Relaxed point defects in LaSrGaZrO6 (P21)

Each is one defect in a periodic cell, named by the atoms that it adds and removes. Nearby atoms may have rearranged, and its site needn't be the most stable one. Unless it was free, the lattice is the bulk crystal's, which may come from another functional.

Hf in place of one Ga atom (Ga7HfLa8O48Sr8Zr8, charge +1), loosely relaxed in r2SCAN:
80
Lattice="-11.2987 0 0.0118 -5.6271 5.6635 -8.0075 -5.6271 -5.6635 -8.0075" pbc="T T T"
Zr -9.847 0.029 -13.995
Zr -15.501 0.023 -13.95
O -17.106 1.292 -13.833
O -11.445 1.291 -13.77
O -13.06 -2.771 -12.084
O -18.685 -2.729 -12.06
Sr -12.699 -0.125 -12.073
Sr -18.188 -0.122 -12.038
O -9.366 0.147 -11.991
Sr -15.549 2.729 -11.99
O -15.189 0.092 -11.935
O -11.022 -1.64 -10.309
O -11.504 1.192 -10.274
O -16.684 -1.575 -10.189
O -17.102 1.199 -10.171
O -16.691 4.099 -10.197
O -11.034 4.08 -10.191
Zr -18.309 -2.832 -10.051
Zr -12.698 -2.834 -10.075
Zr -12.697 2.888 -10.064
Ga -15.516 0.023 -9.995
Hf -9.858 0.016 -10.019
Zr -18.308 2.868 -10.044
O -14.312 -4.088 -9.635
O -8.66 -4.083 -9.64
O -13.945 -1.193 -9.648
O -8.263 -1.219 -9.55
O -14.318 1.595 -9.631
O -13.969 4.472 -9.622
O -8.311 4.466 -9.614
O -8.645 1.625 -9.54
La -12.705 -5.469 -8
La -7.042 -5.493 -8.013
O -6.6 -2.956 -7.977
O -12.264 -2.885 -7.995
La -15.5 -2.651 -8.014
La -9.859 -2.72 -7.954
O -15.884 -0.062 -8.018
O -10.38 -0.113 -8.007
La -12.776 0.2 -7.969
O -12.265 2.738 -7.988
O -6.594 2.78 -7.964
La -15.492 3.028 -7.994
La -9.857 3.068 -7.966
O -15.934 5.601 -8.03
O -10.274 5.632 -8.024
La -7 0.188 -7.942
O -8.557 -4.06 -6.357
O -14.217 -4.035 -6.411
O -8.276 -1.274 -6.4
O -14.231 1.625 -6.355
O -8.58 1.606 -6.395
O -13.899 4.401 -6.394
O -8.257 4.406 -6.367
O -13.913 -1.27 -6.347
Ga -12.686 -2.811 -5.998
Ga -7.034 -2.813 -6.007
Ga -12.686 2.854 -5.998
Ga -7.036 2.857 -6.003
Zr -9.887 0.008 -5.938
Zr -4.221 0.018 -5.945
O -11.131 -1.626 -5.762
O -5.504 -1.586 -5.835
O -11.499 1.278 -5.779
O -5.84 1.28 -5.799
O -11.125 4.052 -5.804
O -5.475 4.07 -5.765
Sr -4.269 -2.859 -4.059
O -7.413 -2.719 -4.069
O -13.055 -2.77 -4.047
Sr -12.644 -0.127 -3.999
Sr -7.019 -0.102 -4.016
Sr -4.267 2.649 -4.041
Sr -9.939 2.703 -3.996
O -3.87 0.042 -3.934
O -9.521 0.076 -3.933
O -11.457 1.198 -2.207
O -5.823 1.186 -2.209
Ga -9.89 0.022 -1.998
Ga -4.239 0.016 -1.996

Hf in place of one Ga atom (Ga7HfLa8O48Sr8Zr8, charge -1), loosely relaxed in r2SCAN:
80
Lattice="-11.2987 0 0.0118 -5.6271 5.6635 -8.0075 -5.6271 -5.6635 -8.0075" pbc="T T T"
Zr -15.502 0.031 -13.958
Zr -9.844 0.013 -14.001
O -11.495 1.245 -13.789
O -17.124 1.27 -13.812
O -18.707 -2.718 -12.068
Sr -12.69 -0.172 -12.063
Sr -18.202 -0.154 -12.047
O -9.378 0.122 -12.003
Sr -15.539 2.713 -11.985
Sr -9.912 2.722 -12.027
O -15.167 0.1 -11.94
O -11.021 -1.647 -10.335
O -11.5 1.196 -10.285
O -16.644 -1.604 -10.21
O -17.129 1.156 -10.193
O -16.684 4.088 -10.212
O -11.019 4.071 -10.179
Zr -18.306 -2.835 -10.057
Zr -12.689 -2.841 -10.069
Ga -15.516 0.013 -10.003
Hf -9.863 0.001 -10.017
Zr -18.31 2.848 -10.036
Zr -12.704 2.853 -10.05
O -8.672 -4.088 -9.66
O -13.926 -1.176 -9.652
O -14.345 -4.08 -9.646
O -8.22 -1.207 -9.578
O -14.382 1.614 -9.637
O -8.678 1.647 -9.576
O -13.962 4.491 -9.621
O -8.301 4.47 -9.618
O -15.954 5.61 -8.053
La -7.044 -5.471 -8.02
La -12.709 -5.428 -8.031
O -6.598 -2.955 -7.985
O -12.259 -2.883 -7.977
La -15.494 -2.655 -8.016
La -9.843 -2.658 -7.986
O -15.892 -0.093 -8.02
O -10.358 -0.148 -8.001
La -12.767 0.237 -7.992
La -6.995 0.215 -7.96
O -12.256 2.737 -7.972
O -6.596 2.782 -7.963
La -15.49 3.083 -7.985
La -9.854 3.095 -7.974
O -10.274 5.613 -8.026
O -14.227 -4.029 -6.416
O -8.578 -4.042 -6.368
O -8.209 -1.254 -6.369
O -8.597 1.618 -6.412
O -13.854 4.417 -6.405
O -8.238 4.418 -6.36
O -13.879 -1.251 -6.347
O -14.257 1.64 -6.347
Ga -12.681 -2.817 -5.998
Ga -7.033 -2.826 -6.002
Zr -9.887 -0.004 -5.953
Zr -4.216 -0.005 -5.951
Ga -7.038 2.843 -6.004
Ga -12.681 2.851 -5.993
O -5.458 -1.642 -5.818
O -5.862 1.239 -5.808
O -11.52 1.268 -5.76
O -11.096 4.031 -5.784
O -5.463 4.033 -5.767
O -11.122 -1.642 -5.735
O -13.071 -2.782 -4.054
O -7.414 -2.746 -4.071
O -7.441 2.868 -4.094
Sr -12.644 -0.171 -4.001
Sr -7.021 -0.155 -4.014
Sr -4.271 2.614 -4.048
Sr -9.927 2.653 -4.001
O -3.862 0.039 -3.938
O -9.5 0.056 -3.932
O -11.472 1.174 -2.243
O -5.818 1.173 -2.23
Ga -9.894 0.018 -2.012
Ga -4.237 0.009 -2.002

Hf in place of one Ga atom (Ga7HfLa8O48Sr8Zr8, atomic moments summing to 0.8 μB), loosely relaxed in r2SCAN:
80
Lattice="-11.2987 0 0.0118 -5.6271 5.6635 -8.0075 -5.6271 -5.6635 -8.0075" pbc="T T T"
Zr -15.503 0.031 -13.952
Zr -9.845 0.026 -13.993
O -17.117 1.285 -13.818
O -11.468 1.276 -13.775
O -18.695 -2.721 -12.061
Sr -12.697 -0.144 -12.066
Sr -18.194 -0.135 -12.036
O -9.37 0.142 -11.994
Sr -15.543 2.727 -11.984
Sr -9.908 2.771 -12.049
O -15.181 0.1 -11.936
O -11.019 -1.64 -10.324
O -11.5 1.199 -10.278
O -16.66 -1.59 -10.195
O -17.117 1.181 -10.176
O -16.69 4.098 -10.202
O -11.023 4.077 -10.181
Zr -18.309 -2.83 -10.052
Zr -12.693 -2.831 -10.07
Zr -12.7 2.874 -10.054
Ga -15.517 0.022 -9.998
Hf -9.86 0.012 -10.016
Zr -18.31 2.861 -10.039
O -13.934 -1.179 -9.651
O -14.329 -4.079 -9.639
O -8.665 -4.083 -9.649
O -8.236 -1.207 -9.564
O -14.352 1.609 -9.634
O -13.966 4.487 -9.621
O -8.306 4.47 -9.613
O -8.658 1.639 -9.545
La -7.044 -5.479 -8.014
La -12.71 -5.444 -8.017
O -6.601 -2.953 -7.98
O -12.265 -2.879 -7.984
La -9.854 -2.686 -7.965
La -15.497 -2.65 -8.013
O -15.885 -0.073 -8.018
O -10.37 -0.132 -8.002
La -12.779 0.22 -7.98
O -12.263 2.739 -7.976
O -6.593 2.784 -7.962
La -15.485 3.06 -7.991
La -9.858 3.086 -7.965
O -15.944 5.609 -8.04
O -10.275 5.626 -8.024
La -6.994 0.204 -7.95
O -14.22 -4.029 -6.413
O -8.566 -4.05 -6.359
O -8.248 -1.263 -6.387
O -8.586 1.611 -6.403
O -13.879 4.411 -6.397
O -8.249 4.414 -6.364
O -13.9 -1.26 -6.343
O -14.244 1.634 -6.346
Ga -12.685 -2.809 -5.995
Ga -7.036 -2.816 -6.003
Ga -12.684 2.857 -5.993
Ga -7.037 2.853 -6.002
Zr -9.891 0.007 -5.944
Zr -4.219 0.009 -5.946
O -5.488 -1.606 -5.827
O -11.51 1.278 -5.768
O -5.849 1.264 -5.801
O -11.113 4.046 -5.792
O -5.471 4.058 -5.765
O -11.133 -1.626 -5.741
O -7.413 -2.727 -4.068
O -7.436 2.882 -4.084
O -13.067 -2.773 -4.045
Sr -12.646 -0.143 -3.998
Sr -7.022 -0.123 -4.011
Sr -4.267 2.637 -4.046
Sr -9.932 2.681 -3.998
O -3.867 0.042 -3.935
O -9.512 0.067 -3.931
O -11.462 1.19 -2.223
O -5.82 1.184 -2.219
Ga -9.891 0.024 -2.004
Ga -4.239 0.017 -1.996

Hf in place of one Ga atom (Ga7HfLa8O48Sr8Zr8, charge +1), loosely relaxed in HSE06:
80
Lattice="-11.2987 0 0.0118 -5.6271 5.6635 -8.0075 -5.6271 -5.6635 -8.0075" pbc="T T T"
Zr -15.504 0.026 -13.954
Zr -9.848 0.032 -13.99
O -17.107 1.285 -13.832
O -11.444 1.286 -13.766
O -13.059 -2.763 -12.077
O -18.686 -2.721 -12.052
Sr -12.701 -0.124 -12.074
Sr -18.186 -0.123 -12.041
O -9.371 0.153 -11.98
Sr -15.549 2.728 -11.986
O -15.19 0.098 -11.943
O -11.006 -1.642 -10.304
O -11.503 1.175 -10.27
O -16.683 -1.587 -10.188
O -17.118 1.19 -10.168
O -16.692 4.088 -10.195
O -11.028 4.065 -10.19
Zr -12.69 -2.828 -10.071
Zr -12.691 2.881 -10.058
Zr -18.312 -2.828 -10.045
Ga -15.52 0.024 -10
Hf -9.862 0.015 -10.018
Zr -18.311 2.864 -10.037
O -14.309 -4.081 -9.631
O -8.662 -4.076 -9.631
O -13.936 -1.192 -9.64
O -14.318 1.6 -9.622
O -13.961 4.469 -9.617
O -8.304 4.466 -9.607
O -8.271 -1.21 -9.545
O -8.656 1.614 -9.541
La -12.712 -5.451 -8
La -7.048 -5.475 -8.008
O -6.593 -2.965 -7.98
O -12.249 -2.896 -7.999
La -15.495 -2.637 -8.02
O -15.891 -0.072 -8.015
O -10.384 -0.13 -8.018
La -12.781 0.214 -7.969
O -12.254 2.722 -7.99
O -6.584 2.77 -7.966
La -15.487 3.047 -8
La -9.849 3.082 -7.971
O -15.943 5.593 -8.023
O -10.283 5.62 -8.021
La -9.853 -2.713 -7.95
La -7 0.211 -7.942
O -8.562 -4.061 -6.361
O -14.219 -4.037 -6.42
O -13.916 -1.267 -6.356
O -8.28 -1.27 -6.412
O -14.236 1.622 -6.364
O -8.583 1.601 -6.407
O -13.904 4.404 -6.401
O -8.261 4.41 -6.373
Ga -12.682 -2.808 -5.993
Ga -7.032 -2.811 -6.002
Ga -12.683 2.855 -5.993
Ga -7.031 2.859 -5.999
Zr -9.89 0.01 -5.945
Zr -4.223 0.017 -5.949
O -11.123 -1.628 -5.763
O -5.497 -1.588 -5.838
O -11.499 1.271 -5.781
O -5.838 1.272 -5.801
O -11.116 4.05 -5.809
O -5.466 4.07 -5.762
Sr -4.269 -2.856 -4.065
O -7.411 -2.712 -4.061
O -13.058 -2.766 -4.037
Sr -12.645 -0.13 -4.003
Sr -7.018 -0.1 -4.018
Sr -4.268 2.645 -4.04
Sr -9.939 2.7 -3.997
O -3.871 0.046 -3.942
O -9.522 0.081 -3.941
O -11.471 1.194 -2.207
O -5.835 1.181 -2.207
Ga -9.894 0.023 -2.001
Ga -4.244 0.018 -2

Hf in place of one Ga atom (Ga7HfLa8O48Sr8Zr8, atomic moments summing to 0.7 μB), loosely relaxed in HSE06:
80
Lattice="-11.2987 0 0.0118 -5.6271 5.6635 -8.0075 -5.6271 -5.6635 -8.0075" pbc="T T T"
Zr -15.498 0.03 -13.954
Zr -9.85 0.038 -13.976
O -17.105 1.274 -13.829
O -11.442 1.289 -13.75
O -11.09 -1.58 -13.718
O -18.672 -2.703 -12.052
Sr -12.693 -0.144 -12.082
Sr -18.194 -0.114 -12.04
O -9.368 0.159 -11.978
Sr -15.578 2.699 -11.956
Sr -9.856 2.792 -12.049
O -15.172 0.07 -11.946
O -11.014 -1.669 -10.328
O -11.564 1.14 -10.269
O -16.667 -1.612 -10.177
O -17.063 1.155 -10.188
O -11.022 4.047 -10.194
O -16.621 4.081 -10.169
Zr -12.689 -2.842 -10.072
Zr -12.694 2.875 -10.071
Zr -18.311 -2.834 -10.041
Ga -15.503 0.008 -10
Hf -9.88 0.014 -10.011
Zr -18.325 2.838 -9.992
O -14.32 -4.081 -9.628
O -8.677 -4.061 -9.647
O -13.923 -1.197 -9.65
O -8.268 -1.214 -9.563
O -14.319 1.607 -9.625
O -8.769 1.656 -9.567
O -13.931 4.486 -9.612
O -8.326 4.499 -9.577
La -6.987 0.341 -8.056
La -7.038 -5.503 -8.012
La -12.714 -5.445 -7.992
O -6.587 -3.009 -7.984
O -12.243 -2.907 -8.003
La -15.503 -2.642 -8.008
O -10.417 -0.163 -8.012
O -15.855 -0.1 -8.012
La -12.801 0.222 -7.961
O -12.261 2.722 -7.992
La -15.47 3.07 -8.018
La -9.868 3.11 -7.973
O -15.932 5.601 -8.008
O -10.3 5.63 -8.018
La -9.841 -2.719 -7.942
O -6.55 2.882 -7.919
O -8.557 -4.061 -6.358
O -14.214 -4.042 -6.426
O -8.269 -1.263 -6.434
O -14.237 1.627 -6.354
O -8.595 1.626 -6.429
O -13.9 4.408 -6.391
O -8.257 4.423 -6.357
O -13.902 -1.271 -6.34
Ga -12.675 -2.816 -5.986
Ga -7.029 -2.799 -6.013
Zr -9.87 0.007 -5.958
Zr -4.23 0.013 -5.959
Ga -12.682 2.845 -5.987
Ga -7.028 2.866 -5.989
O -11.097 -1.642 -5.755
O -5.471 -1.615 -5.81
O -11.499 1.258 -5.772
O -5.835 1.277 -5.802
O -11.114 4.047 -5.808
O -13.04 -2.819 -4.063
O -7.43 -2.703 -4.067
O -7.449 2.882 -4.072
Sr -12.628 -0.224 -3.966
Sr -7.013 -0.116 -4.042
O -9.501 0.09 -3.953
Sr -4.241 2.633 -4.04
Sr -9.955 2.683 -4.003
O -3.865 0.037 -3.941
O -11.473 1.181 -2.222
O -5.845 1.159 -2.225
Ga -9.888 0.017 -2.01
Ga -4.241 0.018 -1.999

Hf in place of one Ga atom (Ga7HfLa8O48Sr8Zr8, charge -1), loosely relaxed in HSE06:
80
Lattice="-11.2987 0 0.0118 -5.6271 5.6635 -8.0075 -5.6271 -5.6635 -8.0075" pbc="T T T"
Zr -9.837 0.036 -13.987
Zr -15.524 0.039 -13.94
O -11.475 1.25 -13.806
O -17.141 1.266 -13.815
O -18.677 -2.742 -12.066
O -13.047 -2.74 -12.083
Sr -12.707 -0.123 -12.107
Sr -18.236 -0.158 -12.038
O -9.393 0.161 -12.01
Sr -9.968 2.749 -12.019
O -15.19 0.111 -11.94
Sr -15.516 2.716 -11.949
O -10.96 -1.702 -10.3
O -11.498 1.166 -10.33
O -16.612 -1.646 -10.215
O -17.219 1.13 -10.183
O -16.724 4.065 -10.196
Zr -18.293 -2.828 -10.056
Zr -12.685 -2.821 -10.074
O -10.998 4.05 -10.141
Ga -15.541 0.028 -9.998
Hf -9.879 0.003 -9.996
Zr -18.336 2.839 -10.049
Zr -12.723 2.798 -10.011
O -8.664 -4.071 -9.657
O -13.891 -1.15 -9.67
O -14.528 1.69 -9.697
O -14.32 -4.051 -9.646
O -8.159 -1.179 -9.647
O -13.997 4.503 -9.582
O -8.293 4.481 -9.598
O -8.706 1.644 -9.518
La -12.596 0.332 -8.104
La -12.71 -5.47 -8.031
La -7.049 -5.46 -8.007
O -6.592 -2.965 -7.996
O -12.23 -2.934 -8.011
La -15.477 -2.608 -8.023
O -10.204 -0.305 -7.973
O -15.951 -0.102 -8.031
O -6.612 2.759 -7.964
La -15.5 3.074 -8.003
La -9.837 3.137 -7.965
O -15.963 5.599 -8.034
O -10.28 5.653 -8.015
La -9.84 -2.732 -7.95
La -7.046 0.209 -7.925
O -12.233 2.804 -7.945
O -8.567 -4.068 -6.37
O -14.231 -4.025 -6.445
O -13.873 -1.241 -6.396
O -8.604 1.603 -6.385
O -13.883 4.436 -6.393
O -8.254 4.423 -6.36
O -8.197 -1.279 -6.341
O -14.29 1.691 -6.322
Ga -12.692 -2.8 -6.004
Ga -7.016 -2.819 -5.992
Zr -15.482 0.011 -5.98
Zr -9.903 -0.04 -5.952
Ga -7.03 2.835 -5.997
Ga -12.684 2.855 -5.992
O -5.424 -1.641 -5.843
O -5.855 1.229 -5.792
O -11.489 1.278 -5.804
O -5.455 4.048 -5.781
O -11.102 4.051 -5.77
O -11.102 -1.688 -5.705
O -7.399 -2.763 -4.085
Sr -4.266 2.611 -4.063
O -13.114 -2.757 -4.04
Sr -12.643 -0.151 -4.023
Sr -7.023 -0.217 -3.995
O -3.859 0.034 -3.959
Sr -9.915 2.645 -4.026
O -9.519 0.051 -3.921
O -11.481 1.16 -2.226
O -5.847 1.159 -2.235
Ga -9.896 0.016 -2.004
Ga -4.253 0.005 -2.018
